Relaxed point defects in VSi2 (P6422)

Each is one defect in a periodic cell, named by the atoms that it adds and removes. Nearby atoms may have rearranged, and its site needn't be the most stable one. Unless it was free, the lattice is the bulk crystal's, which may come from another functional.

One V vacancy (Si48V23), relaxed in r2SCAN:
71
Lattice="0 -7.8467 -6.3252 0 -7.8467 6.3252 -9.0605 0 6.3252" pbc="T T T"
Si -1.099 -8.484 -4.21
V -1.129 -9.81 -2.106
Si -3.431 -8.484 -2.115
Si -1.099 -7.206 -2.107
V -3.414 -5.885 -2.1
Si -1.158 -4.57 -2.108
Si -2.256 -13.053 -0.003
V -0.004 -11.761 0.004
Si -2.274 -10.487 -0.003
Si -4.54 -9.129 -0.021
V -2.282 -7.847 0
Si -4.54 -6.564 0.021
Si -2.274 -5.206 0.003
V -0.004 -3.933 -0.004
Si -2.256 -2.641 0.003
Si -3.432 -15.053 2.107
V -1.116 -13.732 2.1
Si -3.372 -12.416 2.108
Si -5.697 -11.121 2.106
Si -1.158 -11.124 2.108
V -7.93 -9.817 2.125
V -3.414 -9.808 2.1
Si -5.733 -8.482 2.058
Si -1.099 -8.487 2.107
Si -7.858 -7.211 2.058
Si -3.431 -7.209 2.115
V -5.66 -5.876 2.125
V -1.129 -5.883 2.106
Si -7.894 -4.572 2.106
Si -3.373 -4.565 2.108
Si -5.691 -3.283 2.102
Si -1.157 -3.282 2.108
V -3.401 -1.964 2.106
V -7.93 -13.723 4.201
Si -5.697 -12.419 4.219
Si -7.9 -11.13 4.223
Si -3.372 -11.124 4.217
V -5.658 -9.803 4.224
V -1.116 -9.808 4.226
Si -7.955 -8.474 4.209
Si -3.432 -8.487 4.218
Si -5.636 -7.219 4.209
Si -1.099 -7.209 4.21
V -7.933 -5.891 4.224
V -3.401 -5.883 4.219
Si -5.691 -4.563 4.223
Si -1.157 -4.565 4.217
Si -7.894 -3.275 4.219
Si -3.373 -3.282 4.217
V -5.66 -1.971 4.201
Si -5.733 -15.058 4.267
Si -9.051 -14.411 6.304
Si -6.795 -13.068 6.325
V -4.527 -11.761 6.321
Si -6.795 -10.506 6.325
Si -9.058 -9.122 6.319
Si -4.533 -9.122 6.331
V -6.795 -7.847 6.325
V -2.248 -7.847 6.325
Si -9.058 -6.572 6.331
Si -4.533 -6.572 6.319
Si -6.795 -5.187 6.325
V -4.527 -3.933 6.329
Si -6.795 -2.625 6.325
Si -9.051 -1.282 6.347
V -7.933 -9.803 8.427
Si -5.636 -8.474 8.441
Si -7.955 -7.219 8.441
V -5.658 -5.891 8.427
Si -7.9 -4.563 8.427
Si -7.858 -8.482 10.592

One Si vacancy (Si47V24), relaxed in r2SCAN:
71
Lattice="0 -7.8467 -6.3252 0 -7.8467 6.3252 -9.0605 0 6.3252" pbc="T T T"
Si -1.09 -8.459 -4.244
V -1.108 -9.816 -2.106
Si -3.399 -8.502 -2.104
Si -1.086 -7.218 -2.099
V -3.368 -5.891 -2.115
Si -1.138 -4.561 -2.103
Si -2.125 -13.141 -0.002
Si -2.252 -10.512 0.006
Si -4.511 -9.124 0.004
V -6.728 -7.874 -0.011
V -2.249 -7.844 0.003
Si -4.528 -6.561 -0.005
Si -2.255 -5.197 0.001
V -4.525 -3.933 0.004
Si -2.248 -2.642 0.003
Si -8 -7.17 1.996
Si -3.425 -15.067 2.116
Si -3.346 -12.417 2.085
Si -5.669 -11.142 2.105
Si -1.15 -11.133 2.112
V -7.915 -9.816 2.094
V -3.387 -9.811 2.113
Si -5.636 -8.485 2.112
Si -3.413 -7.208 2.109
V -5.657 -5.887 2.103
V -1.126 -5.891 2.102
Si -7.935 -4.599 2.089
Si -3.361 -4.564 2.108
Si -5.694 -3.3 2.098
Si -1.15 -3.289 2.113
V -3.393 -1.969 2.108
V -1.151 -13.746 2.163
Si -1.105 -8.463 2.152
Si -5.61 -15.067 4.205
V -7.884 -13.746 4.158
Si -5.689 -12.417 4.236
Si -7.885 -11.133 4.209
Si -3.366 -11.142 4.216
V -5.648 -9.811 4.208
V -1.12 -9.816 4.227
Si -7.93 -8.463 4.169
Si -3.399 -8.485 4.209
Si -5.622 -7.208 4.212
V -7.909 -5.891 4.219
V -3.378 -5.887 4.218
Si -5.673 -4.564 4.213
Si -1.1 -4.6 4.232
Si -7.885 -3.288 4.208
Si -3.34 -3.3 4.222
V -5.642 -1.969 4.213
Si -1.035 -7.17 4.325
Si -6.91 -13.141 6.323
V -9.048 -11.695 6.323
Si -6.783 -10.512 6.315
Si -9.048 -9.103 6.323
Si -4.524 -9.124 6.317
V -2.307 -7.874 6.332
V -6.786 -7.844 6.317
Si -9.048 -6.56 6.323
Si -4.507 -6.562 6.326
Si -6.78 -5.197 6.32
V -9.048 -3.904 6.323
V -4.51 -3.933 6.317
Si -6.787 -2.642 6.318
Si -9.048 -1.158 6.323
V -7.927 -9.816 8.427
Si -5.635 -8.501 8.425
Si -7.948 -7.218 8.42
V -5.667 -5.891 8.436
Si -7.897 -4.561 8.424
Si -7.944 -8.459 10.565
